Relaxed structures from a DFT study of Mg on Ga's site at the threading screw (c-type) dislocation in GaN (P63mc)

They can include metastable forms and reference structures, such as a clean host or a free molecule. Learned potentials proposed many of the starting structures, and made any amorphous part.

The defect in the dipole's cell (Ga335MgN336, net moment 1 μB), relaxed in r2SCAN:
672
Lattice="17.5781 -19.2567 2.5678 20.6375 19.2567 -2.5087 0 0 10.3674" pbc="T T T"
N 15.365 13.302 -1.366
N 16.958 10.534 -1.326
N 23.304 10.57 -1.302
N 24.889 13.331 -1.288
N 20.131 10.552 -1.236
N 18.534 13.313 -1.172
N 21.712 13.326 -1.151
N 23.284 16.093 -0.981
Ga 13.748 8.691 -0.909
Ga 26.516 8.736 -0.893
N 20.104 16.083 -0.929
Ga 15.337 11.45 -0.784
Ga 15.344 5.943 -0.655
Ga 24.906 6.008 -0.687
Ga 16.937 8.699 -0.676
Ga 23.319 8.735 -0.668
Ga 24.919 11.479 -0.731
Ga 20.131 8.714 -0.594
Ga 18.528 11.457 -0.606
Ga 21.722 11.472 -0.591
Ga 18.541 5.958 -0.508
Ga 21.732 5.972 -0.517
Ga 16.922 14.205 -0.548
Ga 23.314 14.221 -0.502
Ga 23.342 3.228 -0.359
Ga 20.117 14.211 -0.445
Ga 16.957 3.207 -0.327
Ga 20.151 3.218 -0.283
N 4.245 3.236 -0.243
Ga 18.503 16.951 -0.215
Ga 21.695 16.961 -0.211
Ga 12.199 0.458 0.022
Ga 15.389 0.462 -0.008
Ga 18.577 0.465 0.001
Ga 21.758 0.475 0.005
N 32.808 3.205 0.027
N 7.493 3.224 0.064
N 9.262 0.383 0.238
Ga 2.63 2.284 0.241
Ga 23.389 -2.275 0.374
Ga 5.825 2.282 0.359
Ga 34.458 2.259 0.407
N 28.23 -3.221 0.478
Ga 13.826 -2.286 0.482
N 9.051 5.943 0.507
N 31.228 5.958 0.479
Ga 26.569 -2.241 0.592
N 29.586 3.169 0.644
Ga 31.257 2.213 0.676
N 10.619 8.697 0.701
N 29.655 8.729 0.733
Ga 24.98 -5.027 0.78
N 8.945 -3.145 0.778
N 10.739 3.207 0.811
N 7.426 -5.922 0.92
Ga 12.243 -5.023 0.909
Ga 10.633 -2.245 0.939
Ga 9.049 2.38 0.876
Ga 7.392 5.026 0.878
Ga 32.868 5.011 0.857
N 28.067 5.959 0.918
N 12.221 5.938 0.976
N 13.791 8.694 1.047
Ga 10.65 -7.767 1.141
Ga 26.563 -7.796 1.084
N 26.484 8.73 1.063
Ga 28.134 -5.023 1.192
N 31.346 -3.163 1.187
Ga 8.985 7.772 1.154
N 15.38 11.451 1.169
N 24.894 11.496 1.225
N 5.809 -3.164 1.32
N 29.375 -0.279 1.298
N 26.505 3.169 1.315
Ga 29.705 4.998 1.304
N 15.372 5.916 1.302
N 24.898 5.958 1.267
N 16.959 8.689 1.278
N 23.308 8.723 1.285
N 18.545 11.465 1.347
Ga 9.061 -4.984 1.364
N 13.801 3.131 1.44
Ga 10.582 5.018 1.395
N 18.551 5.931 1.447
N 21.729 5.945 1.438
N 20.134 8.706 1.359
N 21.717 11.481 1.363
N 16.962 14.228 1.405
Ga 7.474 -7.767 1.497
Ga 29.734 -7.801 1.457
Ga 12.162 7.78 1.543
Ga 28.113 7.799 1.537
N 20.127 14.235 1.508
N 23.301 14.251 1.453
N 34.5 -3.172 1.551
Ga 29.666 -2.254 1.568
N 16.974 3.16 1.63
N 23.336 3.176 1.597
Ga 31.307 -5.04 1.708
N 7.16 -0.373 1.668
N 28.128 0.328 1.737
N 20.157 3.174 1.673
Ga 13.751 10.532 1.659
Ga 26.519 10.565 1.714
N 18.533 16.991 1.738
N 21.704 16.998 1.744
Ga 5.871 -5.031 1.787
N 4.159 -0.393 1.814
Ga 26.525 5.054 1.797
Ga 15.344 7.777 1.846
Ga 24.926 7.812 1.842
Ga 7.393 -2.254 1.892
N 1.016 -0.412 1.868
N 32.857 -0.389 1.909
N 36.056 -0.416 1.945
N 15.416 0.39 1.948
N 24.988 0.389 1.939
Ga 28.113 2.269 1.886
Ga 13.751 5.021 1.871
Ga 16.941 10.528 1.903
Ga 23.327 10.561 1.928
Ga 15.348 13.268 1.863
Ga 24.923 13.317 1.94
N 12.252 0.285 1.977
N 18.593 0.412 1.957
N 21.781 0.417 1.962
Ga 18.54 7.788 2
Ga 21.734 7.802 1.999
Ga 20.133 10.545 1.994
Ga 12.23 2.214 2.056
Ga 16.95 5.036 2.098
Ga 23.337 5.052 2.072
Ga 18.531 13.286 2.057
Ga 21.725 13.301 2.078
Ga 4.243 -2.282 2.195
Ga 32.878 -2.307 2.193
N 2.615 2.347 2.197
Ga 20.145 5.046 2.159
Ga 23.316 16.054 2.246
N 15.394 -16.034 2.321
N 18.606 -16.027 2.262
N 17.018 -2.341 2.277
N 20.21 -2.333 2.257
N 23.412 -2.335 2.333
Ga 8.804 0.34 2.314
Ga 15.383 2.283 2.317
Ga 24.939 2.292 2.251
N 5.802 2.376 2.309
Ga 20.118 16.038 2.298
N 13.837 -2.365 2.434
Ga 18.567 2.294 2.393
Ga 21.755 2.301 2.385
N 34.435 2.332 2.366
N 16.998 -13.294 2.51
N 20.209 -13.29 2.517
N 18.614 -5.076 2.484
N 21.812 -5.071 2.531
N 18.606 -10.554 2.61
N 17.01 -7.817 2.631
N 20.212 -7.813 2.617
N 15.419 -5.084 2.584
N 26.64 -2.367 2.583
Ga 2.596 0.458 2.6
Ga 5.714 0.47 2.591
N 13.787 -13.296 2.662
N 23.424 -13.295 2.696
N 15.401 -10.557 2.688
N 21.814 -10.553 2.687
N 25.01 -5.066 2.736
Ga 17.009 -0.458 2.698
Ga 20.188 -0.451 2.696
Ga 26.588 -0.467 2.745
Ga 23.379 -0.443 2.714
Ga 34.473 0.435 2.717
Ga 37.649 0.448 2.684
N 31.208 2.355 2.665
Ga 17.013 -16.978 2.817
N 13.811 -7.819 2.797
N 23.413 -7.81 2.756
Ga 13.847 -0.463 2.753
Ga 31.328 0.47 2.769
N 8.963 2.266 2.832
N 7.42 5.054 2.831
N 32.837 5.057 2.813
N 25.016 -10.557 2.92
N 12.198 -10.541 2.912
N 12.231 -5.093 2.861
N 10.678 -2.425 2.899
N 26.605 -7.801 3.04
Ga 18.618 -3.206 2.975
Ga 21.804 -3.197 3.009
Ga 4.199 3.208 2.983
Ga 15.415 -14.231 3.135
Ga 18.605 -14.225 3.068
N 10.608 -7.773 3.099
Ga 15.445 -3.214 3.066
Ga 10.717 -0.538 3.109
N 9.03 7.758 3.112
Ga 21.791 -14.225 3.153
Ga 17.014 -11.475 3.242
Ga 20.2 -11.471 3.244
Ga 17.028 -5.965 3.204
Ga 20.209 -5.957 3.181
N 28.21 -5.048 3.152
Ga 25 -3.182 3.179
Ga 32.856 3.175 3.237
Ga 15.429 -8.723 3.344
Ga 18.613 -8.717 3.258
Ga 21.797 -8.713 3.324
Ga 23.392 -5.951 3.309
N 9.007 -4.993 3.325
Ga 7.376 3.174 3.276
N 29.631 5.026 3.266
Ga 13.825 -11.474 3.392
Ga 23.384 -11.473 3.406
N 29.783 -7.801 3.414
Ga 13.853 -5.976 3.384
Ga 12.302 -3.243 3.365
N 10.626 4.964 3.357
Ga 24.976 -8.716 3.541
N 7.43 -7.755 3.455
N 29.899 -2.327 3.483
N 12.203 7.744 3.501
N 28.066 7.795 3.495
Ga 12.237 -8.707 3.571
Ga 26.563 -5.951 3.609
N 13.789 10.518 3.615
Ga 10.647 -11.472 3.682
Ga 10.653 -5.935 3.727
N 31.392 -5.054 3.66
N 5.84 -4.982 3.746
Ga 28.192 -3.212 3.726
N 26.453 5.05 3.75
Ga 8.978 5.918 3.731
Ga 31.285 5.942 3.698
N 26.484 10.566 3.669
N 27.946 2.262 3.811
N 13.796 4.979 3.829
N 15.376 7.757 3.801
N 24.89 7.808 3.795
N 15.375 13.288 3.815
Ga 9.061 -8.696 3.9
Ga 28.148 -8.72 3.876
N 7.425 -2.175 3.851
Ga 29.631 3.21 3.886
Ga 10.57 8.689 3.928
N 16.963 10.529 3.856
N 20.133 10.551 3.948
N 23.307 10.565 3.882
N 24.89 13.329 3.896
Ga 29.738 -5.971 4.05
Ga 9.077 -3.167 3.982
N 12.242 2.172 4.001
Ga 10.565 3.132 4.004
N 23.302 5.032 4.026
N 18.551 7.775 3.953
N 21.721 7.792 3.952
Ga 29.699 8.719 3.959
N 18.537 13.313 4.012
N 21.713 13.325 4.032
Ga 7.475 -5.931 4.147
N 32.964 -2.26 4.147
N 16.967 5.006 4.052
N 20.138 5.022 4.112
Ga 28.1 5.971 4.148
N 4.248 -2.236 4.151
N 24.864 2.263 4.204
Ga 12.153 5.924 4.203
N 23.285 16.092 4.203
N 15.384 2.241 4.271
N 18.559 2.259 4.347
N 21.726 2.267 4.339
Ga 13.748 8.689 4.275
Ga 26.517 8.729 4.291
N 20.106 16.084 4.254
Ga 31.341 -3.273 4.439
Ga 15.342 11.443 4.398
Ga 5.892 -3.178 4.544
N 5.845 0.531 4.523
Ga 26.469 3.266 4.543
Ga 15.344 5.942 4.529
Ga 24.911 5.992 4.493
Ga 16.939 8.697 4.507
Ga 23.322 8.73 4.514
Ga 24.92 11.476 4.453
N 2.641 0.497 4.552
N 37.673 0.488 4.638
Ga 20.131 8.714 4.589
Ga 18.529 11.457 4.577
Ga 21.724 11.47 4.592
Ga 16.922 14.204 4.633
Ga 29.886 -0.774 4.669
N 13.777 -0.512 4.71
N 16.98 -0.495 4.652
N 20.164 -0.489 4.65
N 23.329 -0.489 4.668
N 26.454 -0.485 4.71
N 31.382 0.465 4.724
N 34.512 0.486 4.672
Ga 13.744 3.193 4.662
Ga 18.54 5.958 4.675
Ga 21.73 5.973 4.667
Ga 20.118 14.211 4.738
Ga 23.315 14.22 4.682
N 16.999 -16.922 4.774
Ga 34.506 -3.232 4.776
Ga 23.323 3.232 4.827
N 18.601 -3.232 4.931
Ga 7.504 -0.407 4.906
Ga 28.043 0.532 4.899
N 4.246 3.236 4.94
Ga 16.954 3.207 4.856
Ga 20.144 3.218 4.901
N 18.6 -14.18 5.022
N 15.393 -3.236 5.023
N 21.806 -3.229 4.966
Ga 4.255 -0.453 5.047
Ga 18.506 16.952 4.968
Ga 21.697 16.961 4.973
N 15.399 -14.187 5.09
N 21.798 -14.172 5.106
N 20.213 -5.97 5.135
N 25.016 -3.226 5.141
Ga 1.056 -0.465 5.096
Ga 32.941 -0.505 5.144
N 10.464 -0.41 5.09
N 17.003 -11.448 5.195
N 20.206 -11.443 5.197
N 18.609 -8.709 5.212
N 17.005 -5.972 5.158
Ga 36.095 -0.48 5.174
Ga 12.198 0.457 5.206
Ga 15.387 0.462 5.176
Ga 18.573 0.464 5.185
Ga 21.749 0.473 5.187
Ga 24.902 0.495 5.156
N 7.493 3.224 5.247
N 32.821 3.225 5.198
N 13.799 -11.452 5.347
N 15.402 -8.71 5.298
N 21.814 -8.711 5.279
N 13.795 -5.966 5.341
N 23.42 -5.971 5.266
N 12.167 -3.208 5.329
N 23.409 -11.456 5.36
N 9.262 0.383 5.422
Ga 2.631 2.284 5.425
Ga 15.411 -16.065 5.547
Ga 18.598 -16.054 5.489
N 12.197 -8.704 5.528
N 25.015 -8.727 5.497
Ga 17.009 -2.288 5.506
Ga 20.198 -2.285 5.485
Ga 5.826 2.282 5.543
N 10.605 -11.466 5.638
N 26.619 -5.975 5.566
Ga 23.386 -2.273 5.559
Ga 34.464 2.266 5.589
Ga 17.008 -13.307 5.739
Ga 20.192 -13.3 5.745
N 10.589 -5.936 5.687
Ga 18.612 -5.04 5.713
N 28.243 -3.214 5.669
Ga 13.826 -2.287 5.666
N 9.051 5.942 5.69
N 31.232 5.971 5.657
Ga 18.606 -10.549 5.84
N 28.196 -8.74 5.833
Ga 20.204 -7.792 5.847
Ga 15.426 -5.041 5.814
Ga 21.8 -5.035 5.76
Ga 26.574 -2.267 5.797
N 29.586 3.222 5.826
Ga 13.824 -13.312 5.886
Ga 23.375 -13.308 5.922
Ga 15.42 -10.552 5.917
Ga 21.792 -10.548 5.916
N 9.018 -8.699 5.856
Ga 17.018 -7.796 5.862
Ga 31.274 2.288 5.871
N 10.618 8.696 5.885
N 29.654 8.733 5.916
Ga 13.832 -7.793 6.026
Ga 23.39 -7.792 5.985
N 29.791 -5.975 6.004
Ga 24.982 -5.026 5.964
N 8.945 -3.147 5.962
N 10.738 3.207 5.995
Ga 32.875 5.029 6.042
Ga 24.977 -10.561 6.147
Ga 12.236 -10.547 6.138
N 7.426 -5.925 6.104
Ga 12.242 -5.025 6.093
Ga 10.633 -2.246 6.123
Ga 9.049 2.38 6.06
Ga 7.392 5.026 6.061
N 28.058 5.972 6.102
N 12.221 5.937 6.16
N 13.79 8.691 6.231
N 26.48 8.736 6.246
Ga 10.648 -7.771 6.325
Ga 26.565 -7.794 6.267
Ga 8.984 7.771 6.338
Ga 28.149 -5.014 6.374
N 31.373 -3.203 6.395
N 24.885 5.974 6.447
N 15.385 11.439 6.353
N 24.893 11.498 6.408
Ga 9.06 -4.985 6.548
N 5.809 -3.165 6.504
N 26.444 3.214 6.482
Ga 29.711 5.042 6.493
N 15.371 5.915 6.486
N 16.96 8.685 6.462
N 20.133 8.706 6.543
N 23.303 8.729 6.468
N 18.546 11.463 6.531
N 21.716 11.483 6.546
Ga 29.734 -7.804 6.64
N 13.801 3.131 6.624
Ga 10.582 5.017 6.579
N 18.55 5.93 6.63
N 21.725 5.948 6.622
N 16.966 14.222 6.589
N 23.301 14.252 6.636
Ga 7.474 -7.771 6.681
N 34.508 -3.169 6.733
Ga 12.161 7.779 6.726
Ga 28.11 7.81 6.722
N 20.128 14.236 6.692
Ga 29.755 -2.111 6.775
N 16.972 3.16 6.814
N 23.325 3.182 6.785
Ga 13.751 10.529 6.842
Ga 31.318 -5.058 6.894
N 7.16 -0.373 6.851
N 20.152 3.175 6.857
Ga 26.518 10.569 6.898
N 18.538 16.99 6.922
N 21.705 16.999 6.927
Ga 5.872 -5.032 6.971
N 4.159 -0.394 6.998
N 28.145 0.424 6.992
Ga 28.085 2.373 6.989
Ga 26.509 5.08 6.981
Ga 15.344 7.776 7.029
Ga 24.92 7.822 7.025
Ga 15.359 13.251 7.048
Ga 7.393 -2.255 7.076
N 1.016 -0.412 7.052
N 32.844 -0.378 7.106
N 36.054 -0.414 7.132
N 15.415 0.39 7.132
N 18.59 0.413 7.141
N 21.772 0.419 7.145
N 24.958 0.409 7.119
Ga 13.751 5.021 7.055
Ga 16.944 10.523 7.087
Ga 23.326 10.564 7.111
Ga 24.923 13.319 7.124
N 12.251 0.285 7.161
Ga 12.23 2.214 7.24
Ga 18.541 7.787 7.184
Ga 21.733 7.804 7.183
Ga 20.133 10.545 7.178
Ga 18.534 13.284 7.24
Ga 16.949 5.036 7.282
Ga 20.143 5.047 7.342
Ga 23.332 5.058 7.256
Ga 21.726 13.302 7.261
N 18.608 -16.027 7.445
Ga 4.244 -2.282 7.378
N 20.209 -2.332 7.441
Ga 32.882 -2.309 7.375
N 2.616 2.347 7.381
Ga 24.933 2.309 7.446
Ga 23.316 16.055 7.43
N 15.399 -16.03 7.504
N 17.017 -2.341 7.46
N 23.412 -2.331 7.518
Ga 8.803 0.339 7.498
Ga 15.382 2.282 7.501
N 34.443 2.339 7.549
N 5.802 2.375 7.493
Ga 20.121 16.038 7.482
N 13.837 -2.365 7.618
N 29.33 -0.165 7.582
Ga 18.565 2.294 7.577
Ga 21.75 2.303 7.569
N 17.001 -13.292 7.693
N 20.21 -13.289 7.7
N 18.614 -5.076 7.667
N 21.813 -5.071 7.715
N 13.792 -13.29 7.843
N 18.607 -10.553 7.793
N 17.01 -7.816 7.815
N 20.212 -7.813 7.801
N 15.419 -5.083 7.768
N 26.644 -2.362 7.76
Ga 2.596 0.458 7.783
Ga 5.714 0.47 7.774
N 31.244 2.447 7.843
N 23.424 -13.295 7.88
N 15.403 -10.554 7.871
N 21.814 -10.552 7.871
N 23.413 -7.809 7.939
N 25.011 -5.062 7.92
Ga 13.847 -0.463 7.937
Ga 17.008 -0.458 7.881
Ga 20.184 -0.451 7.88
Ga 23.367 -0.439 7.901
Ga 26.544 -0.448 7.928
Ga 34.465 0.439 7.902
Ga 37.648 0.449 7.868
Ga 31.304 0.561 7.915
Ga 17.016 -16.977 8
N 13.812 -7.817 7.98
N 12.231 -5.093 8.045
N 8.963 2.265 8.016
N 7.421 5.054 8.015
N 32.855 5.084 7.998
N 25.016 -10.558 8.104
N 12.2 -10.536 8.094
N 10.678 -2.424 8.083
N 26.604 -7.804 8.223
Ga 15.445 -3.213 8.25
Ga 18.617 -3.206 8.159
Ga 21.804 -3.197 8.192
Ga 4.2 3.208 8.167
Ga 15.418 -14.227 8.318
Ga 18.606 -14.225 8.251
Ga 21.792 -14.225 8.337
N 10.608 -7.771 8.282
N 28.21 -5.06 8.333
Ga 10.717 -0.538 8.292
N 9.03 7.759 8.296
Ga 17.015 -11.474 8.425
Ga 20.201 -11.47 8.428
Ga 18.613 -8.716 8.442
Ga 17.028 -5.964 8.387
Ga 20.209 -5.957 8.365
Ga 25.002 -3.178 8.366
Ga 32.887 3.207 8.434
N 29.655 5.086 8.449
Ga 15.43 -8.721 8.527
Ga 21.797 -8.713 8.508
Ga 23.392 -5.95 8.493
N 9.007 -4.992 8.508
Ga 12.302 -3.242 8.549
Ga 7.376 3.174 8.46
N 10.627 4.965 8.54
Ga 13.828 -11.469 8.574
Ga 23.384 -11.473 8.59
N 7.429 -7.753 8.638
N 29.783 -7.806 8.598
Ga 13.853 -5.975 8.568
Ga 24.975 -8.717 8.724
N 12.204 7.745 8.684
N 28.067 7.814 8.678
Ga 12.238 -8.703 8.754
Ga 26.561 -5.954 8.789
N 31.405 -5.089 8.848
N 29.936 -2.404 8.753
N 13.788 10.521 8.798
Ga 10.65 -11.46 8.864
Ga 10.654 -5.933 8.911
N 5.839 -4.981 8.929
Ga 28.195 -3.227 8.885
N 27.995 2.435 8.882
N 26.449 5.096 8.933
Ga 8.978 5.918 8.915
Ga 31.305 5.97 8.887
N 26.483 10.572 8.853
N 7.425 -2.174 9.035
Ga 29.671 3.265 9.043
N 13.796 4.98 9.013
N 15.375 7.758 8.985
N 24.885 7.821 8.979
Ga 9.061 -8.692 9.084
Ga 28.147 -8.722 9.06
N 18.549 7.776 9.137
N 21.721 7.793 9.137
Ga 10.571 8.69 9.112
Ga 29.703 8.729 9.143
Ga 29.739 -5.978 9.234
Ga 9.077 -3.166 9.166
N 12.243 2.172 9.185
Ga 10.566 3.132 9.188
N 16.967 5.006 9.236
N 23.307 5.033 9.211
Ga 7.474 -5.929 9.331
N 32.98 -2.272 9.327
N 4.248 -2.235 9.335
N 20.139 5.022 9.296
Ga 28.11 5.991 9.328
N 24.908 2.274 9.401
Ga 12.154 5.924 9.387
N 15.386 2.242 9.455
N 18.564 2.26 9.531
N 21.738 2.269 9.523
Ga 31.384 -3.315 9.62
Ga 29.812 -0.699 9.609
Ga 5.892 -3.177 9.728
N 2.639 0.497 9.736
N 5.845 0.531 9.707
Ga 26.51 3.319 9.71
N 16.983 -0.494 9.836
N 20.17 -0.486 9.835
N 37.667 0.488 9.822
Ga 13.745 3.194 9.846
N 13.779 -0.511 9.893
N 23.34 -0.484 9.856
N 26.482 -0.529 9.856
N 31.35 0.444 9.853
N 34.494 0.48 9.856
N 17.003 -16.922 9.957
Ga 34.517 -3.237 9.959
N 18.602 -3.23 10.114
N 21.807 -3.229 10.149
Ga 7.504 -0.406 10.09
Mg 27.892 0.825 10.097
N 18.603 -14.179 10.206
N 15.395 -3.234 10.206
Ga 4.254 -0.452 10.231
N 15.405 -14.184 10.274
N 21.799 -14.172 10.29
N 17.007 -5.97 10.342
N 20.213 -5.969 10.319
N 25.017 -3.232 10.326
Ga 1.053 -0.465 10.28
Ga 32.911 -0.515 10.302
N 10.464 -0.409 10.274
Ga 24.941 0.465 10.338
N 17.006 -11.446 10.379
N 20.207 -11.443 10.381
N 18.61 -8.708 10.395
N 23.419 -5.972 10.449
Ga 36.086 -0.48 10.354
N 23.409 -11.456 10.544
N 13.806 -11.441 10.53
N 15.405 -8.706 10.481
N 21.814 -8.711 10.462
N 13.797 -5.962 10.524
N 12.167 -3.207 10.512
Ga 15.418 -16.062 10.73
Ga 18.6 -16.054 10.673
N 12.201 -8.696 10.711
N 25.014 -8.728 10.68
N 26.614 -5.978 10.748
Ga 17.011 -2.287 10.689
Ga 20.199 -2.283 10.668
N 10.614 -11.445 10.82
Ga 17.012 -13.305 10.923
Ga 20.193 -13.3 10.929
N 10.59 -5.932 10.87
Ga 18.613 -5.038 10.897
Ga 21.8 -5.035 10.944
Ga 18.607 -10.548 11.023
N 9.019 -8.692 11.04
N 28.196 -8.739 11.017
Ga 17.02 -7.793 11.045
Ga 20.205 -7.792 11.031
Ga 15.428 -5.039 10.998
Ga 13.837 -13.297 11.072
Ga 23.376 -13.308 11.106
Ga 15.425 -10.547 11.101
Ga 21.793 -10.548 11.1
Ga 13.835 -7.789 11.21
Ga 23.39 -7.793 11.168
N 29.785 -5.968 11.19
Ga 24.977 -10.562 11.331
Ga 12.243 -10.536 11.323
